Relaxed structures from a DFT study of interstitial B at the coincidence interface of B20 CoSi(001) with Ti-terminated TiN(111)

They can include metastable forms and reference structures, such as a clean host or a free molecule. Learned potentials proposed many of the starting structures, and made any amorphous part.

A periodic cell (BCo72N45Si72Ti60), relaxed in r2SCAN with the first 54 atoms held:
250
Lattice="8.7644 0 0 -4.3822 13.1466 0 -0.7296 0.1152 23.0593" pbc="T T T"
N 1.45 0.997 18.618
N 7.294 0.954 18.637
N 2.917 3.534 18.581
N 0.014 3.611 18.566
N 5.823 3.569 18.634
N -1.472 6.168 18.585
N 1.44 6.208 18.599
N 4.365 6.162 18.616
N 4.38 0.949 18.683
N -2.945 8.817 18.679
N -0.006 8.824 18.674
N 2.901 8.774 18.662
N -1.475 11.44 18.699
N -4.361 11.509 18.673
N 1.457 11.472 18.734
Ti 2.895 5.268 19.647
Ti -1.435 2.768 19.661
Ti -1.472 7.897 19.737
Ti 2.973 10.552 19.706
Ti 0.004 0.122 19.779
Ti 2.877 0.099 19.753
Ti 4.371 2.693 19.843
Ti 1.453 2.789 19.82
Ti 5.835 5.296 19.815
Ti -0.015 5.352 19.8
Ti 4.337 7.865 19.83
Ti -2.953 10.542 19.849
Ti 1.444 7.903 19.906
Ti -0.01 10.596 19.942
Ti 1.472 13.241 19.915
Co -0.924 4.048 21.729
Co 3.558 4.154 21.725
Si 2.731 1.835 21.796
Si -1.687 6.347 21.818
Si 2.69 6.474 21.803
Si 6.923 1.785 21.872
Co -0.784 8.612 21.863
Co 3.519 8.699 21.856
Co -0.718 12.825 21.891
Co 3.406 12.785 21.879
Si -1.666 10.73 22
Si 2.469 10.727 22.034
Si 1.313 4.169 22.196
Si -3.056 12.839 22.184
Si 5.69 4.057 22.405
Si -3.041 8.518 22.393
Co 0.435 1.923 22.494
Co 0.453 6.366 22.608
Co 4.849 6.366 22.59
Si 1.326 8.508 22.609
Co 4.795 1.92 22.721
Co -3.926 10.729 22.677
Si 1.307 12.811 22.71
Co 0.402 10.696 22.89
Co -1.017 5.252 0.842
Co 3.346 5.26 0.801
Co 3.323 0.838 0.852
Co 7.776 0.877 0.94
Si -0.115 3.104 0.876
Si 4.202 3.127 0.888
Si -0.145 7.498 0.945
Si 4.261 7.518 0.929
Co -1.048 9.613 0.972
Co 3.365 9.65 1.01
Si 4.268 11.871 1.018
Si -0.182 11.889 1.051
Si 1.226 0.917 1.69
Si 1.231 5.286 1.667
Si 5.605 5.294 1.662
Si 5.591 0.926 1.774
Co 2.097 3.046 1.76
Co 6.499 3.056 1.776
Co -2.283 7.438 1.802
Co 2.11 7.434 1.807
Si -3.161 9.686 1.765
Si 1.223 9.67 1.859
Co -2.291 11.826 1.868
Co 2.109 11.831 1.9
Co -0.08 3.978 3.034
Co 4.291 3.982 3.027
Si 3.406 1.745 3.113
Si 7.811 1.752 3.132
Si -0.955 6.11 3.091
Si 3.428 6.113 3.084
Co -0.097 8.343 3.108
Co 4.297 8.357 3.099
Co -0.098 12.76 3.138
Co 4.305 12.763 3.129
Si -0.968 10.506 3.185
Si 3.435 10.518 3.197
Si 2.054 3.929 3.898
Si 6.442 3.931 3.897
Si -2.321 8.313 3.948
Co 1.191 1.786 3.991
Co 5.559 1.785 3.989
Co 1.185 6.168 3.963
Co 5.564 6.163 3.95
Si 2.063 8.308 3.962
Co -3.194 10.559 4.039
Si -2.335 12.701 3.986
Si 2.053 12.702 4
Co 1.177 10.558 4.051
Co -0.986 5.248 5.229
Co 3.379 5.246 5.223
Co 3.374 0.871 5.286
Co 7.775 0.872 5.284
Si -0.122 3.106 5.29
Si 4.247 3.105 5.279
Si -0.12 7.495 5.321
Si 4.263 7.494 5.297
Co -1 9.639 5.31
Co 3.376 9.641 5.307
Si -0.137 11.874 5.38
Si 4.258 11.88 5.377
Si 5.627 0.904 6.143
Co 6.512 3.034 6.126
Si 1.244 5.305 6.097
Si 5.643 5.287 6.059
Si 1.234 0.917 6.165
Co 2.116 3.047 6.159
Co -2.254 7.453 6.156
Co 2.111 7.458 6.181
Si -3.119 9.7 6.171
Si 1.243 9.697 6.185
Co 2.115 11.829 6.238
Co -2.269 11.826 6.253
Co -0.046 3.971 7.404
Co 4.335 3.972 7.391
Si 3.441 6.125 7.422
Co 4.32 8.391 7.419
Si 3.428 1.729 7.515
Si -0.909 6.128 7.493
Co -0.062 8.367 7.47
Co -0.054 12.742 7.509
Co -4.446 12.756 7.519
Si 7.841 1.737 7.575
Si -0.945 10.506 7.622
Si 3.446 10.535 7.587
Si 6.539 3.904 8.208
Co 5.619 6.146 8.216
Co 5.625 1.767 8.331
Si 2.061 3.927 8.262
Co 1.193 6.2 8.345
Si -2.263 8.293 8.327
Co 1.175 1.819 8.433
Si 2.058 8.314 8.351
Co 1.197 10.55 8.446
Si -2.338 12.678 8.398
Si 2.104 12.695 8.4
Co -3.191 10.549 8.466
Co 3.451 5.245 9.497
Si 4.31 7.582 9.523
Co 3.376 0.84 9.64
Si 4.282 3.07 9.646
Co -0.915 5.189 9.639
Co 3.407 9.614 9.71
Co 7.789 0.848 9.826
Co -0.952 9.507 9.774
Si -0.113 11.849 9.95
Si -0.07 7.367 10.103
Si 4.277 11.777 10.132
Si -0.07 3.07 10.182
Si 5.617 5.075 10.175
Co 6.405 3.08 10.441
Si 1.317 5.182 10.377
Si 5.515 0.963 10.47
Co 2.257 3.087 10.466
Co -2.411 7.222 10.492
Co 2.3 7.301 10.521
Si 1.292 9.584 10.54
Si 1.31 0.933 10.558
Si -3.117 9.496 10.552
Co -2.246 11.753 10.625
Co 2.041 11.879 10.623
B 4.318 6.304 11.081
Ti 4.372 2.645 12.439
Ti 2.899 0.074 12.529
Ti 2.88 5.348 12.492
Ti -0.05 5.398 12.512
Ti 4.366 8.011 12.49
Ti -1.496 8.063 12.542
Ti -0.013 10.619 12.531
Ti -4.402 13.146 12.525
Ti 1.4 2.684 12.605
Ti 7.295 2.666 12.576
Ti 5.798 5.401 12.616
Ti 1.416 8.025 12.631
Ti 2.901 10.579 12.576
Ti -2.955 10.66 12.729
Ti 1.475 13.153 12.704
N 4.354 4.444 13.635
N -0.026 1.783 13.735
N 2.905 1.826 13.677
N 5.824 1.823 13.721
N -1.477 4.434 13.659
N 1.404 4.475 13.687
N -0.046 7.11 13.711
N 2.889 7.112 13.723
N 5.811 7.153 13.72
N -1.485 9.761 13.746
N -0.025 12.349 13.729
N 4.35 9.734 13.776
N 1.443 9.756 13.782
N 2.923 12.314 13.794
N -2.934 12.397 13.776
Ti 1.447 0.954 14.934
Ti 4.357 0.962 14.944
Ti -0.04 3.597 14.93
Ti 2.915 3.588 14.86
Ti 5.813 3.562 14.883
Ti -1.488 6.211 14.899
Ti 1.427 6.204 14.895
Ti 4.34 6.216 14.911
Ti -0.035 8.849 14.945
Ti 7.297 0.948 14.954
Ti -2.947 8.848 14.957
Ti 2.906 8.85 14.959
Ti -1.449 11.481 14.964
Ti 1.427 11.455 14.969
Ti 4.353 11.49 15
N 4.364 2.704 16.148
N -0.025 5.349 16.147
N 2.902 5.335 16.138
N 5.818 5.337 16.145
N -0.011 0.081 16.206
N 1.454 2.713 16.156
N 7.276 2.704 16.158
N -1.483 7.962 16.187
N 1.436 7.97 16.191
N 4.362 7.962 16.186
N -2.93 10.592 16.225
N -0.017 10.587 16.23
N 2.902 10.582 16.221
N -1.463 13.216 16.202
N 1.436 13.213 16.215
Ti 0.002 1.825 17.405
Ti 2.913 1.832 17.417
Ti 5.822 1.817 17.42
Ti 1.438 4.444 17.357
Ti 4.388 4.441 17.4
Ti -1.486 4.47 17.397
Ti -0.008 7.084 17.421
Ti 2.901 7.092 17.426
Ti 5.815 7.078 17.429
Ti -2.934 12.329 17.433
Ti -1.47 9.727 17.487
Ti 1.433 9.72 17.488
Ti 4.372 9.708 17.473
Ti 0.003 12.331 17.509
Ti 2.903 12.356 17.472

A periodic cell (BCo72N45Si72Ti60), relaxed in r2SCAN with the first 54 atoms held:
250
Lattice="8.7644 0 0 -4.3822 13.1466 0 -0.7296 0.1152 23.0593" pbc="T T T"
N 1.45 0.997 18.618
N 7.294 0.954 18.637
N 2.917 3.534 18.581
N 0.014 3.611 18.566
N 5.823 3.569 18.634
N -1.472 6.168 18.585
N 1.44 6.208 18.599
N 4.365 6.162 18.616
N 4.38 0.949 18.683
N -2.945 8.817 18.679
N -0.006 8.824 18.674
N 2.901 8.774 18.662
N -1.475 11.44 18.699
N -4.361 11.509 18.673
N 1.457 11.472 18.734
Ti 2.895 5.268 19.647
Ti -1.435 2.768 19.661
Ti -1.472 7.897 19.737
Ti 2.973 10.552 19.706
Ti 0.004 0.122 19.779
Ti 2.877 0.099 19.753
Ti 4.371 2.693 19.843
Ti 1.453 2.789 19.82
Ti 5.835 5.296 19.815
Ti -0.015 5.352 19.8
Ti 4.337 7.865 19.83
Ti -2.953 10.542 19.849
Ti 1.444 7.903 19.906
Ti -0.01 10.596 19.942
Ti 1.472 13.241 19.915
Co -0.924 4.048 21.729
Co 3.558 4.154 21.725
Si 2.731 1.835 21.796
Si -1.687 6.347 21.818
Si 2.69 6.474 21.803
Si 6.923 1.785 21.872
Co -0.784 8.612 21.863
Co 3.519 8.699 21.856
Co -0.718 12.825 21.891
Co 3.406 12.785 21.879
Si -1.666 10.73 22
Si 2.469 10.727 22.034
Si 1.313 4.169 22.196
Si -3.056 12.839 22.184
Si 5.69 4.057 22.405
Si -3.041 8.518 22.393
Co 0.435 1.923 22.494
Co 0.453 6.366 22.608
Co 4.849 6.366 22.59
Si 1.326 8.508 22.609
Co 4.795 1.92 22.721
Co -3.926 10.729 22.677
Si 1.307 12.811 22.71
Co 0.402 10.696 22.89
Co -1.019 5.261 0.842
Co 3.345 5.268 0.801
Co 3.321 0.846 0.852
Co 7.774 0.885 0.939
Si -0.117 3.113 0.875
Si 4.202 3.135 0.885
Si -0.145 7.507 0.944
Si 4.261 7.528 0.927
Co -1.05 9.622 0.973
Co 3.363 9.659 1.011
Si -0.182 11.897 1.049
Si 4.267 11.88 1.018
Si 1.224 0.931 1.689
Si 1.229 5.301 1.666
Si 5.604 5.309 1.661
Si 5.591 0.94 1.775
Co 2.094 3.061 1.756
Co 6.496 3.071 1.774
Co -2.286 7.455 1.799
Co 2.108 7.45 1.806
Si -3.162 9.702 1.766
Si 1.222 9.685 1.86
Co -2.293 11.842 1.867
Co 2.106 11.846 1.901
Co -0.086 3.998 3.03
Co 4.288 4.001 3.022
Si 3.404 1.765 3.108
Si 7.809 1.772 3.13
Si -0.96 6.131 3.085
Si 3.427 6.135 3.079
Co -0.101 8.365 3.104
Co 4.295 8.378 3.096
Co -0.1 12.78 3.134
Co 4.301 12.783 3.127
Si -0.971 10.527 3.184
Si 3.433 10.539 3.197
Si 2.049 3.954 3.891
Si 6.438 3.957 3.895
Co 5.56 6.194 3.946
Si -2.323 8.343 3.946
Co 1.185 1.813 3.987
Co 5.557 1.812 3.988
Co 1.179 6.196 3.953
Si 2.063 8.338 3.957
Co -3.198 10.587 4.037
Co 1.175 10.586 4.048
Si -2.34 12.727 3.983
Si 2.052 12.728 4
Co -0.993 5.282 5.223
Co 3.374 5.281 5.212
Co 3.37 0.899 5.279
Co 7.772 0.908 5.286
Si -0.132 3.139 5.288
Si 4.24 3.136 5.268
Si -0.121 7.532 5.315
Si 4.265 7.534 5.304
Co -1.005 9.675 5.314
Co 3.377 9.675 5.31
Si -0.137 11.906 5.378
Si 4.256 11.914 5.379
Si 5.632 0.942 6.141
Co 6.505 3.078 6.138
Si 1.24 5.34 6.079
Si 5.639 5.327 6.054
Si 1.222 0.956 6.162
Co 2.102 3.081 6.152
Co -2.258 7.501 6.157
Co 2.107 7.503 6.164
Si -3.132 9.742 6.174
Si 1.244 9.739 6.183
Co 2.118 11.866 6.241
Co -2.274 11.869 6.254
Co -0.065 4.025 7.396
Co 4.312 4.016 7.364
Si 3.438 6.18 7.408
Co 4.322 8.43 7.45
Si 3.407 1.736 7.476
Si -0.918 6.173 7.472
Co -0.06 8.414 7.472
Co -4.448 12.802 7.522
Co -0.05 12.784 7.501
Si 7.847 1.794 7.586
Si -0.94 10.563 7.611
Si 3.446 10.573 7.599
Si 2.037 3.984 8.247
Si 6.492 3.979 8.238
Co 5.593 6.249 8.192
Co 5.645 1.8 8.328
Co 1.202 6.242 8.305
Si -2.274 8.376 8.318
Si 2.084 8.372 8.325
Co 1.202 10.61 8.441
Si -2.344 12.73 8.403
Si 2.115 12.748 8.408
Co 1.167 1.891 8.464
Co -3.197 10.603 8.464
Si 4.223 3.04 9.456
Co 3.396 5.28 9.483
Co 3.377 0.891 9.639
Co -0.912 5.239 9.613
Si 4.309 7.511 9.692
Co -0.939 9.62 9.747
Co 3.421 9.632 9.716
Co 7.791 0.923 9.855
Si -0.047 7.481 9.922
Si -0.108 11.909 9.965
Si 4.278 11.823 10.113
Si 5.647 5.418 10.178
Si -0.103 3.153 10.263
Si 1.297 5.307 10.368
Si 5.535 1.042 10.494
Co 2.293 3.218 10.511
Co 6.273 3.262 10.492
Co -2.244 7.36 10.459
Co 2.212 7.398 10.473
Si -3.118 9.524 10.536
Si 1.29 9.626 10.53
Si 1.32 1 10.577
Co -2.252 11.808 10.627
Co 2.054 11.927 10.625
B 4.322 4.251 11.027
Ti 4.371 8.015 12.439
Ti 2.895 0.069 12.544
Ti 4.372 2.644 12.545
Ti -0.064 5.303 12.506
Ti 2.903 5.301 12.47
Ti -1.516 8.044 12.541
Ti -0.013 10.619 12.531
Ti -4.404 13.142 12.515
Ti 7.282 2.618 12.577
Ti 1.398 2.657 12.636
Ti 5.78 5.277 12.611
Ti 1.435 8.014 12.611
Ti 2.906 10.576 12.562
Ti -2.948 10.657 12.718
Ti 1.475 13.145 12.708
N -0.029 1.77 13.748
N 2.891 1.806 13.72
N -1.489 4.403 13.676
N 1.421 4.464 13.68
N -0.041 7.075 13.656
N 2.904 7.097 13.677
N 5.812 7.112 13.682
N -1.481 9.749 13.736
N 4.354 9.706 13.75
N -0.024 12.338 13.738
N 5.833 1.797 13.764
N 4.348 4.429 13.77
N 1.447 9.747 13.77
N 2.923 12.302 13.791
N -2.935 12.385 13.778
Ti 1.443 0.932 14.949
Ti 5.831 3.547 14.919
Ti -0.04 3.595 14.932
Ti 2.9 3.577 14.897
Ti -1.485 6.208 14.885
Ti 1.44 6.194 14.867
Ti 4.348 6.211 14.884
Ti -2.945 8.831 14.94
Ti -0.03 8.835 14.932
Ti 2.909 8.825 14.932
Ti 4.353 0.947 14.958
Ti 7.298 0.927 14.966
Ti 1.432 11.436 14.968
Ti -1.449 11.464 14.965
Ti 4.355 11.473 14.992
N -0.021 5.345 16.143
N 2.903 5.336 16.14
N 5.821 5.334 16.148
N 1.45 2.705 16.169
N 4.364 2.693 16.169
N 7.283 2.694 16.171
N -1.48 7.954 16.176
N 1.438 7.962 16.18
N 4.364 7.953 16.173
N -2.93 10.579 16.22
N -0.016 10.575 16.226
N 2.904 10.569 16.214
N -4.394 13.208 16.212
N -1.465 13.202 16.209
N 1.437 13.2 16.221
Ti 0.003 1.823 17.405
Ti 2.911 1.827 17.429
Ti 5.823 1.809 17.433
Ti 1.434 4.448 17.365
Ti 4.387 4.441 17.405
Ti -1.484 4.469 17.406
Ti -0.007 7.079 17.412
Ti 2.9 7.089 17.418
Ti 5.817 7.074 17.423
Ti -2.935 12.32 17.436
Ti -1.469 9.719 17.482
Ti 1.434 9.714 17.483
Ti 4.371 9.701 17.465
Ti 0.003 12.324 17.51
Ti 2.905 12.351 17.475

A periodic cell (BCo72N45Si72Ti60), relaxed in r2SCAN with the first 54 atoms held:
250
Lattice="8.7644 0 0 -4.3822 13.1466 0 -0.7296 0.1152 23.0593" pbc="T T T"
N 1.45 0.997 18.618
N 7.294 0.954 18.637
N 2.917 3.534 18.581
N 0.014 3.611 18.566
N 5.823 3.569 18.634
N -1.472 6.168 18.585
N 1.44 6.208 18.599
N 4.365 6.162 18.616
N 4.38 0.949 18.683
N -2.945 8.817 18.679
N -0.006 8.824 18.674
N 2.901 8.774 18.662
N -1.475 11.44 18.699
N -4.361 11.509 18.673
N 1.457 11.472 18.734
Ti 2.895 5.268 19.647
Ti -1.435 2.768 19.661
Ti -1.472 7.897 19.737
Ti 2.973 10.552 19.706
Ti 0.004 0.122 19.779
Ti 2.877 0.099 19.753
Ti 4.371 2.693 19.843
Ti 1.453 2.789 19.82
Ti 5.835 5.296 19.815
Ti -0.015 5.352 19.8
Ti 4.337 7.865 19.83
Ti -2.953 10.542 19.849
Ti 1.444 7.903 19.906
Ti -0.01 10.596 19.942
Ti 1.472 13.241 19.915
Co -0.924 4.048 21.729
Co 3.558 4.154 21.725
Si 2.731 1.835 21.796
Si -1.687 6.347 21.818
Si 2.69 6.474 21.803
Si 6.923 1.785 21.872
Co -0.784 8.612 21.863
Co 3.519 8.699 21.856
Co -0.718 12.825 21.891
Co 3.406 12.785 21.879
Si -1.666 10.73 22
Si 2.469 10.727 22.034
Si 1.313 4.169 22.196
Si -3.056 12.839 22.184
Si 5.69 4.057 22.405
Si -3.041 8.518 22.393
Co 0.435 1.923 22.494
Co 0.453 6.366 22.608
Co 4.849 6.366 22.59
Si 1.326 8.508 22.609
Co 4.795 1.92 22.721
Co -3.926 10.729 22.677
Si 1.307 12.811 22.71
Co 0.402 10.696 22.89
Co -1.023 5.245 0.841
Co 3.34 5.253 0.799
Co 3.319 0.832 0.85
Co 7.771 0.872 0.939
Si -0.121 3.097 0.875
Si 4.196 3.12 0.886
Si -0.151 7.489 0.943
Si 4.255 7.509 0.927
Co -1.052 9.605 0.969
Co 3.361 9.643 1.008
Si -0.187 11.882 1.048
Si 4.262 11.864 1.016
Si 1.22 0.906 1.688
Si 1.223 5.273 1.665
Si 5.597 5.282 1.661
Si 5.585 0.916 1.773
Co 2.09 3.035 1.756
Co 6.493 3.046 1.776
Co -2.29 7.424 1.798
Co 2.104 7.42 1.803
Si -3.168 9.672 1.762
Si 1.216 9.655 1.854
Co -2.297 11.815 1.863
Co 2.103 11.819 1.897
Co -0.093 3.963 3.034
Co 4.282 3.966 3.027
Si 3.397 1.73 3.11
Si 7.802 1.738 3.131
Si -0.97 6.09 3.09
Si 3.418 6.096 3.084
Co -0.107 8.324 3.104
Co 4.287 8.338 3.095
Co -0.106 12.745 3.133
Co 4.295 12.748 3.125
Si -0.98 10.487 3.175
Si 3.426 10.499 3.194
Si 2.041 3.908 3.894
Si 6.427 3.911 3.901
Si -2.338 8.286 3.944
Co 1.179 1.769 3.989
Co 5.551 1.769 3.989
Co 1.171 6.141 3.957
Co 5.552 6.142 3.954
Si 2.054 8.282 3.955
Co -3.205 10.533 4.032
Co 1.169 10.532 4.042
Si -2.347 12.68 3.98
Si 2.044 12.682 3.996
Co -1.011 5.223 5.233
Co 3.364 5.221 5.221
Co 3.362 0.848 5.278
Co 7.762 0.855 5.281
Si -0.143 3.085 5.294
Si 4.232 3.081 5.279
Si -0.142 7.455 5.311
Si 4.25 7.468 5.307
Co -1.021 9.601 5.293
Co 3.379 9.61 5.3
Si -0.15 11.846 5.353
Si 4.247 11.855 5.366
Si 5.623 0.883 6.138
Co 6.495 3.018 6.149
Si 1.221 5.269 6.09
Si 5.62 5.263 6.073
Si 1.222 0.892 6.155
Co 2.096 3.019 6.151
Co -2.282 7.416 6.165
Co 2.097 7.418 6.159
Si 1.244 9.647 6.153
Si -3.157 9.661 6.169
Co -2.29 11.793 6.237
Co 2.116 11.795 6.222
Co -0.08 3.949 7.418
Co 4.308 3.948 7.384
Si 3.422 6.104 7.425
Co -0.073 8.313 7.446
Si 3.417 1.703 7.511
Si -0.957 6.09 7.504
Co 4.312 8.336 7.465
Si -0.984 10.409 7.516
Co -4.457 12.733 7.496
Co -0.085 12.705 7.465
Si 7.829 1.718 7.579
Si 3.46 10.491 7.598
Si 2.032 3.891 8.245
Co 5.602 1.758 8.328
Si 6.474 3.918 8.255
Co 5.565 6.13 8.266
Co 1.159 6.159 8.315
Si -2.313 8.244 8.333
Si 2.082 8.26 8.329
Co 1.177 1.78 8.441
Co 1.244 10.451 8.359
Si -2.365 12.668 8.387
Si 2.09 12.671 8.373
Co -3.212 10.534 8.492
Co 3.354 5.203 9.468
Si -0.199 11.633 9.52
Si 4.272 3.085 9.647
Co 3.41 0.792 9.67
Co -0.964 5.17 9.653
Si 4.272 7.396 9.742
Co -0.986 9.478 9.694
Co 7.817 0.789 9.805
Co 3.409 9.542 9.756
Si -0.093 7.356 9.965
Si -0.088 3.062 10.164
Si 5.424 5.188 10.311
Si 4.269 11.705 10.262
Si 1.284 5.162 10.36
Si 5.67 1.066 10.472
Co 2.245 3.068 10.471
Co 6.386 3.165 10.47
Co -2.298 7.2 10.495
Co 2.157 7.298 10.491
Si 1.239 9.536 10.51
Si 1.312 0.918 10.577
Si -3.103 9.428 10.551
Co -2.155 11.787 10.624
Co 1.896 11.835 10.572
B 0.007 12.755 11.097
Ti 2.898 5.346 12.428
Ti 4.364 8.037 12.441
Ti 4.375 2.732 12.462
Ti -0.04 5.402 12.497
Ti -1.503 8.082 12.522
Ti -0.019 10.723 12.513
Ti 2.883 0.11 12.639
Ti 1.408 2.692 12.61
Ti 7.298 2.654 12.587
Ti 1.444 8.043 12.623
Ti 2.891 10.603 12.56
Ti -4.402 13.158 12.558
Ti 5.895 5.391 12.653
Ti -2.95 10.672 12.708
Ti 1.418 13.191 12.765
N 4.378 4.47 13.632
N -0.026 1.794 13.748
N 5.813 1.845 13.747
N 2.91 1.865 13.709
N -1.449 4.428 13.681
N 1.44 4.498 13.662
N -0.03 7.127 13.678
N 2.913 7.114 13.676
N 5.823 7.167 13.69
N 4.351 9.733 13.744
N -1.478 9.781 13.736
N 1.439 9.778 13.767
N 2.916 12.313 13.789
N -2.953 12.387 13.805
N -0.037 12.368 13.864
Ti -0.026 3.612 14.921
Ti 2.925 3.61 14.863
Ti 5.826 3.572 14.893
Ti -1.472 6.228 14.9
Ti 1.451 6.219 14.867
Ti 4.352 6.222 14.87
Ti -2.945 8.84 14.939
Ti 2.913 8.838 14.935
Ti -0.029 8.865 14.93
Ti 1.437 0.967 14.959
Ti 4.352 0.985 14.985
Ti 7.294 0.953 14.966
Ti 1.442 11.45 14.991
Ti -1.466 11.479 14.996
Ti 4.347 11.491 14.999
N 2.911 5.349 16.128
N -0.011 5.356 16.143
N 5.825 5.35 16.144
N 1.459 2.726 16.161
N 4.368 2.723 16.164
N 7.286 2.716 16.164
N -1.479 7.97 16.179
N 1.44 7.975 16.181
N 4.367 7.963 16.172
N -2.935 10.589 16.228
N -0.017 10.588 16.235
N 2.902 10.577 16.22
N -4.397 13.225 16.213
N -1.47 13.224 16.224
N 1.44 13.22 16.23
Ti 0.003 1.831 17.406
Ti 2.911 1.838 17.428
Ti 5.824 1.824 17.431
Ti 4.39 4.448 17.399
Ti -1.483 4.475 17.401
Ti 1.44 4.452 17.357
Ti -0.005 7.085 17.412
Ti 2.905 7.093 17.415
Ti 5.815 7.08 17.425
Ti -2.937 12.331 17.445
Ti -1.469 9.722 17.487
Ti 1.433 9.717 17.488
Ti 4.372 9.71 17.462
Ti 0.003 12.334 17.514
Ti 2.905 12.36 17.483
